Relaxed surfaces of Sr3TiNb3O13Ag8 (P4/n)

Miller indices refer to the conventional cell with roughly a = 5.6 Å, c = 23.8 Å. A slab's termination, or an adsorbate's site, needn't be the most stable one. Unless it was free, the lattice is the bulk crystal's, which may come from another functional.

A (001) slab (32 Ag, 12 Nb, 52 O, 12 Sr and 4 Ti atoms), relaxed in r2SCAN+rVV10 with the first 76 atoms held:
112
Lattice="7.7898 0 0 0 7.7898 0 0 0 41.7624" pbc="T T F"
Sr 0 1.947 12.528
Sr 3.895 1.947 12.528
Sr 0 5.842 12.528
Sr 3.895 5.842 12.528
O 1.947 0 12.75
O 5.842 0 12.775
O 1.947 3.895 12.775
O 5.842 3.895 12.75
Ti 5.842 0 14.588
Ti 1.947 3.895 14.588
Nb 1.947 0 14.668
O 7.777 0.326 14.713
O 5.517 1.934 14.713
O 2.273 1.961 14.713
O 0.013 3.569 14.713
Nb 5.842 3.895 14.668
O 3.882 4.221 14.713
O 1.622 5.829 14.713
O 6.168 5.856 14.713
O 3.908 7.464 14.713
O 1.947 0 16.688
O 5.842 0 16.711
Sr 0 1.947 16.699
Sr 3.895 1.947 16.699
O 1.947 3.895 16.711
O 5.842 3.895 16.688
Sr 0 5.842 16.699
Sr 3.895 5.842 16.699
Nb 5.842 0 18.73
O 3.882 0.326 18.685
O 1.622 1.934 18.685
O 6.168 1.961 18.685
O 3.908 3.569 18.685
Nb 1.947 3.895 18.73
O 7.777 4.221 18.685
O 5.517 5.829 18.685
O 2.273 5.856 18.685
O 0.013 7.464 18.685
Ti 1.947 0 18.81
Ti 5.842 3.895 18.81
O 1.947 0 20.623
O 5.842 0 20.648
O 1.947 3.895 20.648
O 5.842 3.895 20.623
Sr 0 1.947 20.871
Sr 3.895 1.947 20.871
Sr 0 5.842 20.871
Sr 3.895 5.842 20.871
O 0.001 0.02 22.633
O 1.967 1.947 22.633
O 5.823 1.948 22.633
O -0.001 3.875 22.633
O 3.895 3.915 22.633
O 1.928 5.843 22.633
O 5.862 5.842 22.633
O 3.894 7.77 22.633
Nb 1.947 0 23.066
Nb 5.842 0 23.066
Nb 1.947 3.895 23.066
Nb 5.842 3.895 23.066
O 1.947 0 24.838
O 5.842 0 24.839
O 1.947 3.895 24.839
O 5.842 3.895 24.838
Ag 0 1.947 25.699
Ag 3.895 1.947 25.699
Ag 0 5.842 25.699
Ag 3.895 5.842 25.699
Ag 0 0 27.715
Ag 3.895 0 27.715
Ag 1.947 1.947 27.715
Ag 5.842 1.947 27.715
Ag 0 3.895 27.715
Ag 3.895 3.895 27.715
Ag 1.947 5.842 27.715
Ag 5.842 5.842 27.715
Ag 3.895 1.947 8.309
Ag 3.895 5.842 8.308
O 2.36 0 8.593
O 5.435 0 8.592
O 2.355 3.895 8.592
O 5.43 3.895 8.593
Nb 1.978 0 10.324
Nb 5.809 0 10.323
Nb 1.98 3.895 10.323
Nb 5.812 3.895 10.324
O 0 3.911 10.643
O 0 7.773 10.643
O 1.935 1.948 10.762
O 5.855 1.947 10.762
O 1.966 5.842 10.765
O 5.824 5.843 10.765
O 3.897 0.015 10.911
O 3.893 3.88 10.911
Ag 1.944 0 29.905
Ag 5.846 0 29.905
Ag 0 1.947 29.852
Ag 3.895 1.947 29.872
Ag 1.944 3.895 29.905
Ag 5.846 3.895 29.905
Ag 0 5.842 29.852
Ag 3.895 5.842 29.872
Ag 0 0 32.046
Ag 3.895 0 32.03
Ag 0 3.895 32.046
Ag 3.895 3.895 32.03
Ag 1.982 1.947 32.051
Ag 5.807 1.947 32.051
Ag 1.982 5.842 32.051
Ag 5.807 5.842 32.051
Ag 0 1.947 33.978
Ag 0 5.842 33.978

A (001) slab (16 Ag, 6 Nb, 26 O, 6 Sr and 2 Ti atoms), relaxed in r2SCAN+rVV10 with the first 34 atoms held:
56
Lattice="5.5082 0 0 0 5.5082 0 0 0 40.9025" pbc="T T F"
Ti 4.131 4.131 13.728
Nb 1.377 1.377 13.809
O 5.268 0.221 13.853
O 2.994 2.533 13.853
O 0.221 2.994 13.853
O 2.533 5.268 13.853
O 1.377 1.377 15.828
Sr 4.131 1.377 15.839
Sr 1.377 4.131 15.839
O 4.131 4.131 15.851
O 2.975 0.24 17.825
O 5.287 2.514 17.825
O 2.514 2.975 17.825
O 0.24 5.287 17.825
Nb 4.131 4.131 17.87
Ti 1.377 1.377 17.951
O 1.377 1.377 19.763
O 4.131 4.131 19.788
Sr 4.131 1.377 20.011
Sr 1.377 4.131 20.011
O 5.495 0.014 21.773
O 2.768 2.74 21.773
O 0.014 2.768 21.773
O 2.74 5.495 21.773
Nb 1.377 1.377 22.206
Nb 4.131 4.131 22.206
O 1.377 1.377 23.978
O 4.131 4.131 23.979
Ag 4.131 1.377 24.839
Ag 1.377 4.131 24.839
Ag 0 0 26.855
Ag 2.754 0 26.855
Ag 0 2.754 26.855
Ag 2.754 2.754 26.855
O 1.377 1.377 7.584
O 4.131 4.131 7.581
Nb 1.377 1.377 9.282
Nb 4.131 4.131 9.279
O 2.76 0.004 9.843
O 5.502 2.75 9.843
O 2.75 2.76 9.843
O 0.004 5.502 9.843
Sr 4.131 1.377 11.575
Sr 1.377 4.131 11.575
O 1.377 1.377 11.92
O 4.131 4.131 11.944
Ag 1.377 1.377 29.04
Ag 4.131 1.377 29.012
Ag 1.377 4.131 29.012
Ag 4.131 4.131 29.04
Ag 0 0 31.203
Ag 2.754 0 31.203
Ag 0 2.754 31.203
Ag 2.754 2.754 31.203
Ag 4.131 1.377 33.17
Ag 1.377 4.131 33.17
